Relaxed structures: Fd-3m C(111) on P3121 B2O3(10-11)

7 cells of C(111) on 1 of B2O3(10-11), with [1-21] along [1-210]; the film is strained by +2.3% and −0.8% in the plane and +0.1% along its normal. The learned potential PET-MAD placed the film on the substrate, for up to three pairs of terminations. DFT then relaxed up to 6 Å on each side of the interface, with the rest of the substrate held and the rest of the film rigid, and the same atoms of each slab alone.

The interface (30 B, 98 C, 7 H and 45 O atoms), relaxed in r2SCAN+rVV10:
180
Lattice="4.3238 0 0 -2.1619 9.0063 0 0 0 46.08" pbc="T T F"
O 1.322 3.145 6.752
B 0.128 3.649 7.212
O 0.069 5.006 7.386
O 3.494 2.741 7.567
B 2.142 2.589 7.681
B 1.015 5.712 8.095
O 0.897 7.061 8.134
O -2.053 8.993 8.332
O 1.623 1.809 8.694
O 2.011 5.031 8.756
B 1.275 8.172 8.811
B 0.466 1.133 9.006
B 2.841 5.367 9.792
O 0.554 8.559 9.931
O -0.404 4.572 10.086
O -0.23 1.49 10.154
O 2.678 6.59 10.393
B 3.026 0.727 10.574
B 0.146 4.14 11.256
O 1.514 3.989 11.357
B -0.966 7.204 11.407
O 2.293 1.127 11.665
O -1.515 8.376 11.857
O 0.103 6.601 12.005
B 1.193 0.542 12.275
O -0.627 3.741 12.315
B 2.334 3.6 12.396
B 0.797 6.942 13.139
O 0.524 1.184 13.288
O 1.838 6.126 13.481
O 1.838 3.176 13.596
O 0.524 8.118 13.789
B 0.797 2.36 13.937
B 2.333 5.702 14.681
O -0.627 5.561 14.762
B 1.193 8.76 14.802
O 0.103 2.7 15.072
O 2.809 0.926 15.241
O 2.265 8.158 15.411
B 3.355 2.099 15.68
O 1.535 5.298 15.72
B 0.172 5.157 15.801
B -1.365 8.499 16.545
O 2.686 2.741 16.693
O -0.324 7.682 16.886
O -0.324 4.733 17.001
O 0.524 0.669 17.195
B 2.959 3.917 17.343
B 0.172 7.259 18.087
B 1.193 1.31 18.208
O 1.535 7.118 18.168
O 2.258 4.26 18.469
O 0.648 2.483 18.634
O 2.284 0.723 18.814
B 1.19 3.66 19.078
O -0.636 6.868 19.132
B 2.319 6.723 19.225
B 2.997 1.138 19.906
O 0.499 4.277 20.084
O 4.064 0.383 20.332
O 1.791 6.264 20.39
O 2.67 2.307 20.555
B 0.703 5.492 20.694
B 0.412 0.738 21.488
B 3.381 2.71 21.675
O 1.561 0.046 21.78
O -0.083 5.832 21.756
O 0.029 1.866 22.183
O 3.004 3.845 22.308
B -1.124 5.194 22.369
O 1.233 7.99 22.832
B -0.024 8.473 22.869
O 2.346 5.918 23.141
B 1.815 7.047 23.681
O -0.842 8.321 23.966
C 1.605 7.014 25.3
C 1.607 1.863 25.423
C -0.548 3.144 25.393
C -0.592 8.301 25.355
C 3.756 0.578 25.484
C 1.608 4.423 25.476
C -0.56 5.714 25.484
C 0.16 1.87 25.631
C 2.325 3.141 25.674
C 0.162 4.422 25.664
C 2.315 0.598 25.827
C 2.321 5.703 25.823
C 0.151 6.996 25.82
C 2.297 8.307 25.879
C 2.294 0.565 27.414
C 0.137 1.841 27.402
C 2.307 3.155 27.4
C 0.14 4.454 27.41
C 2.301 5.731 27.409
C 0.153 7.023 27.4
C 2.304 8.28 27.414
C 0.856 0.565 27.906
C 3.014 1.856 27.884
C 0.862 3.148 27.872
C 3.019 4.444 27.89
C 0.859 5.73 27.902
C -1.294 7.006 27.914
C 0.863 8.298 27.92
C 0.853 0.575 29.45
C 3.015 1.861 29.45
C 0.853 3.148 29.45
C 3.015 4.434 29.45
C 0.853 5.721 29.45
C -1.309 7.008 29.45
C 0.853 8.294 29.45
C 3.735 0.575 29.964
C 1.573 1.861 29.964
C -0.589 3.148 29.964
C 1.573 4.434 29.964
C -0.589 5.721 29.964
C 1.573 7.008 29.964
C -0.588 8.294 29.964
C 3.736 0.575 31.506
C 1.574 1.861 31.506
C -0.588 3.148 31.506
C 1.574 4.434 31.506
C -0.588 5.721 31.506
C 1.574 7.008 31.506
C -0.588 8.294 31.506
C 2.294 0.575 32.02
C 0.132 1.861 32.02
C 2.294 3.148 32.02
C 0.132 4.434 32.02
C 2.294 5.721 32.02
C 0.132 7.008 32.02
C 2.294 8.294 32.02
C 2.295 0.575 33.561
C 0.133 1.861 33.561
C 2.295 3.148 33.561
C 0.133 4.434 33.561
C 2.295 5.721 33.561
C 0.133 7.008 33.561
C 2.295 8.294 33.561
C 0.853 0.575 34.075
C 3.015 1.861 34.075
C 0.853 3.148 34.075
C 3.015 4.434 34.075
C 0.853 5.721 34.075
C -1.309 7.008 34.075
C 0.853 8.294 34.075
C 0.847 0.575 35.611
C 3.009 1.861 35.611
C 0.847 3.148 35.611
C 3.009 4.434 35.611
C 0.847 5.721 35.611
C -1.315 7.008 35.611
C 0.847 8.294 35.611
C 3.728 0.575 36.123
C 1.566 1.861 36.123
C -0.596 3.148 36.123
C 1.566 4.434 36.123
C -0.596 5.721 36.123
C 1.566 7.008 36.123
C -0.596 8.294 36.123
C 3.724 0.575 37.664
C 1.562 1.861 37.664
C -0.6 3.148 37.664
C 1.562 4.435 37.664
C -0.6 5.721 37.664
C 1.562 7.008 37.664
C -0.6 8.294 37.664
C 2.279 0.575 38.147
C 0.117 1.861 38.147
C 2.279 3.148 38.147
C 0.117 4.435 38.147
C 2.279 5.721 38.147
C 0.117 7.008 38.147
C 2.279 8.294 38.147
H 2.275 0.575 39.247
H 0.113 1.861 39.247
H 2.275 3.148 39.247
H 0.113 4.434 39.247
H 2.275 5.721 39.247
H 0.113 7.008 39.247
H 2.275 8.294 39.247

The slab of P3121 B2O3(10-11) alone (30 B and 45 O atoms), relaxed in r2SCAN+rVV10:
75
Lattice="4.3238 0 0 -2.1619 9.0063 0 0 0 30.24" pbc="T T F"
O 1.322 3.145 6.634
B 0.128 3.649 7.093
O 0.069 5.006 7.268
O 3.494 2.741 7.449
B 2.142 2.589 7.563
B 1.015 5.712 7.977
O 0.897 7.061 8.016
O -2.053 8.993 8.214
O 1.623 1.809 8.576
O 2.011 5.031 8.638
B 1.275 8.172 8.693
B 0.466 1.133 8.888
B 2.841 5.367 9.674
O 0.554 8.559 9.813
O -0.23 1.49 10.036
O -0.404 4.572 9.967
O 2.678 6.59 10.275
B 3.026 0.727 10.456
B 0.146 4.14 11.137
O 1.514 3.989 11.239
B -0.966 7.204 11.288
O 2.293 1.127 11.547
O -1.515 8.376 11.739
O 0.103 6.601 11.887
B 1.193 0.542 12.156
O -0.627 3.741 12.196
B 2.334 3.6 12.277
B 0.797 6.942 13.021
O 0.524 1.184 13.169
O 1.838 6.126 13.362
O 1.838 3.176 13.478
O 0.524 8.118 13.671
B 0.797 2.36 13.819
O -0.627 5.561 14.644
B 2.333 5.702 14.563
B 1.193 8.76 14.684
O 0.103 2.7 14.953
O 2.809 0.926 15.123
O 2.265 8.158 15.292
B 3.355 2.099 15.562
O 1.535 5.298 15.602
B 0.172 5.157 15.683
B -1.365 8.499 16.427
O 2.686 2.741 16.575
O -0.324 7.682 16.768
O -0.324 4.733 16.883
O 0.524 0.669 17.076
B 2.959 3.917 17.225
O 1.535 7.118 18.05
B 0.172 7.259 17.969
B 1.193 1.31 18.089
O 2.262 4.263 18.352
O 0.655 2.484 18.517
O 2.288 0.722 18.696
B 1.198 3.659 18.963
O -0.64 6.866 19.014
B 2.313 6.731 19.109
B 3.023 1.126 19.783
O 0.513 4.275 19.973
O 4.091 0.356 20.194
O 1.761 6.291 20.273
O 2.716 2.301 20.429
B 0.678 5.502 20.568
B 0.462 0.711 21.344
B 3.445 2.691 21.543
O -0.148 5.848 21.601
O 1.615 0.028 21.654
O 0.112 1.859 22.016
O 3.07 3.803 22.216
B -1.143 5.153 22.251
B -0.027 8.273 22.677
O 1.326 8.115 22.785
O 2.235 5.857 22.963
B 2.29 7.213 23.143
O -0.843 7.719 23.61

The strained slab of Fd-3m C(111) alone (98 C and 7 H atoms), relaxed in r2SCAN+rVV10:
105
Lattice="4.3238 0 0 -2.1619 9.0063 0 0 0 28" pbc="T T F"
C 3.726 0.523 7.175
C 1.558 1.809 7.178
C -0.605 3.097 7.177
C 1.558 4.384 7.182
C -0.6 5.668 7.182
C 1.56 6.958 7.181
C -0.601 8.245 7.185
C 2.28 0.526 7.447
C 0.111 1.812 7.446
C 2.272 3.096 7.447
C 2.276 5.671 7.448
C 0.113 6.956 7.448
C 0.112 4.381 7.452
C 2.275 8.244 7.455
C 2.26 0.526 9.132
C 0.095 1.811 9.133
C 2.256 3.097 9.131
C 0.098 4.387 9.133
C 2.258 5.672 9.133
C 0.098 6.958 9.133
C 2.264 8.246 9.133
C 0.817 0.528 9.617
C 2.975 1.812 9.618
C 0.812 3.098 9.616
C 2.975 4.385 9.614
C 0.816 5.672 9.619
C -1.345 6.956 9.617
C 0.817 8.245 9.614
C 0.809 0.527 11.172
C 2.971 1.813 11.172
C 0.809 3.1 11.172
C 2.971 4.387 11.172
C 0.809 5.673 11.172
C -1.353 6.96 11.172
C 0.809 8.246 11.172
C 3.691 0.527 11.686
C 1.529 1.813 11.686
C -0.633 3.1 11.686
C 1.529 4.387 11.686
C -0.633 5.673 11.686
C 1.529 6.96 11.686
C -0.633 8.246 11.686
C 3.692 0.527 13.227
C 1.53 1.813 13.227
C -0.632 3.1 13.227
C 1.53 4.387 13.227
C -0.632 5.673 13.227
C 1.53 6.96 13.227
C -0.632 8.246 13.227
C 2.25 0.527 13.741
C 0.088 1.813 13.741
C 2.25 3.1 13.741
C 0.088 4.387 13.741
C 2.25 5.673 13.741
C 0.088 6.96 13.741
C 2.25 8.246 13.741
C 2.25 0.527 15.283
C 0.088 1.813 15.283
C 2.25 3.1 15.283
C 0.088 4.387 15.283
C 2.25 5.673 15.283
C 0.088 6.96 15.283
C 2.25 8.246 15.283
C 0.808 0.527 15.797
C 2.97 1.813 15.797
C 0.808 3.1 15.797
C 2.97 4.387 15.797
C 0.808 5.673 15.797
C -1.353 6.96 15.797
C 0.809 8.246 15.797
C 0.803 0.527 17.333
C 2.965 1.813 17.333
C 0.803 3.1 17.333
C 2.965 4.387 17.333
C 0.803 5.673 17.333
C -1.359 6.96 17.333
C 0.803 8.246 17.333
C 3.684 0.527 17.845
C 1.522 1.813 17.845
C -0.64 3.1 17.845
C 1.522 4.387 17.845
C -0.64 5.673 17.845
C 1.522 6.96 17.845
C -0.64 8.247 17.845
C 3.68 0.527 19.386
C 1.518 1.814 19.386
C -0.644 3.1 19.386
C 1.518 4.387 19.386
C -0.644 5.673 19.386
C 1.518 6.96 19.386
C -0.644 8.247 19.386
C 2.235 0.527 19.869
C 0.073 1.814 19.869
C 2.235 3.1 19.869
C 0.073 4.387 19.869
C 2.235 5.674 19.869
C 0.073 6.96 19.869
C 2.235 8.247 19.869
H 2.231 0.527 20.969
H 0.069 1.813 20.969
H 2.231 3.1 20.969
H 0.069 4.387 20.969
H 2.231 5.673 20.969
H 0.069 6.96 20.969
H 2.231 8.246 20.969
